Relaxed crystal structures

Pd7SnSi2 (I4/mmm), relaxed in r2SCAN:
{"group": "I4/mmm", "cell": {"a": 3.974, "c": 19.688}, "sites": [["Pd", "2a", 0, 0, 0], ["Pd", "4d", 0, 0.5, 0.25], ["Pd", "8g", 0, 0.5, 0.105], ["Sn", "2b", 0, 0, 0.5], ["Si", "4e", 0, 0, 0.1747]]}

Ni5SnSi (P4/mmm), relaxed in r2SCAN:
{"group": "P4/mmm", "cell": {"a": 3.703, "c": 6.302}, "sites": [["Ni", "1a", 0, 0, 0], ["Ni", "4i", 0, 0.5, 0.2925], ["Sn", "1c", 0.5, 0.5, 0], ["Si", "1b", 0, 0, 0.5]]}

NiPd4SnSi (P4/mmm), relaxed in r2SCAN:
{"group": "P4/mmm", "cell": {"a": 3.936, "c": 6.8}, "sites": [["Ni", "1a", 0, 0, 0], ["Pd", "4i", 0, 0.5, 0.2881], ["Sn", "1c", 0.5, 0.5, 0], ["Si", "1b", 0, 0, 0.5]]}

Pd6SnSi2 (P-6), relaxed in r2SCAN:
{"group": "P-6", "cell": {"a": 6.735, "c": 3.464}, "sites": [["Pd", "3j", 0.2538, 0.0053, 0], ["Pd", "3k", 0.6215, 0.0401, 0.5], ["Sn", "1c", "1/3", "2/3", 0], ["Si", "1e", "2/3", "1/3", 0], ["Si", "1b", 0, 0, 0.5]]}

Pd3Pt3SnSi2 (P-6), relaxed in r2SCAN:
{"group": "P-6", "cell": {"a": 6.641, "c": 3.619}, "sites": [["Pt", "3j", 0.2625, 0.0188, 0], ["Pd", "3k", 0.6128, 0.0285, 0.5], ["Sn", "1c", "1/3", "2/3", 0], ["Si", "1e", "2/3", "1/3", 0], ["Si", "1b", 0, 0, 0.5]]}

Pd4Pt2SnSi2 (Pm), relaxed in r2SCAN:
{"group": "Pm", "cell": {"a": 6.629, "b": 3.576, "c": 6.666, "beta": 119.45}, "sites": [["Pt", "1a", 0.26, 0, 0.014], ["Pt", "1a", 0.9825, 0, 0.2436], ["Pd", "1a", 0.7546, 0, 0.7426], ["Pd", "1b", 0.6113, 0.5, 0.0169], ["Pd", "1b", 0.9586, 0.5, 0.5799], ["Pd", "1b", 0.4253, 0.5, 0.3852], ["Sn", "1a", 0.3306, 0, 0.6624], ["Si", "1a", 0.6657, 0, 0.3304], ["Si", "1b", 0.004, 0.5, 0.0026]]}

Pd5PtSnSi2 (Pm), relaxed in r2SCAN:
{"group": "Pm", "cell": {"a": 6.656, "b": 3.523, "c": 6.745, "beta": 120.05}, "sites": [["Pt", "1a", 0.257, 0, 0.01], ["Pd", "1a", 0.9884, 0, 0.2438], ["Pd", "1a", 0.7506, 0, 0.7422], ["Pd", "1b", 0.6187, 0.5, 0.0284], ["Pd", "1b", 0.9462, 0.5, 0.568], ["Pd", "1b", 0.4117, 0.5, 0.3848], ["Sn", "1a", 0.3274, 0, 0.6634], ["Si", "1a", 0.6606, 0, 0.3273], ["Si", "1b", 0.0008, 0.5, -0.0034]]}

Pd6AlSnSi (P-6), relaxed in PBEsol:
{"group": "P-6", "cell": {"a": 6.838, "c": 3.329}, "sites": [["Pd", "3j", 0.2546, 0.0039, 0], ["Pd", "3k", 0.6195, 0.0193, 0.5], ["Sn", "1c", "1/3", "2/3", 0], ["Al", "1e", "2/3", "1/3", 0], ["Si", "1b", 0, 0, 0.5]]}

Pd3Pt3Sn2Si (P-62m), relaxed in r2SCAN:
{"group": "P-62m", "cell": {"a": 6.888, "c": 3.575}, "sites": [["Pt", "3f", 0.2446, 0, 0], ["Pd", "3g", 0.6177, 0, 0.5], ["Sn", "2c", "1/3", "2/3", 0], ["Si", "1b", 0, 0, 0.5]]}

Pd5PtSnSi2 (P212121), relaxed in r2SCAN:
{"group": "P2_12_12_1", "cell": {"a": 6.544, "b": 11.197, "c": 7.58}, "sites": [["Pd", "4a", 0.0272, 0.2514, 0.9139], ["Pd", "4a", 0.0331, 0.5764, 0.8945], ["Pd", "4a", 0.0487, 0.9197, 0.9017], ["Pd", "4a", 0.1523, 0.2527, 0.2859], ["Pt", "4a", 0.1254, 0.5761, 0.3401], ["Pd", "4a", 0.1299, 0.9217, 0.3381], ["Sn", "4a", 0.7554, 0.2476, 0.3823], ["Si", "4a", 0.7543, 0.5772, 0.3736], ["Si", "4a", 0.7517, 0.9275, 0.3725]]}
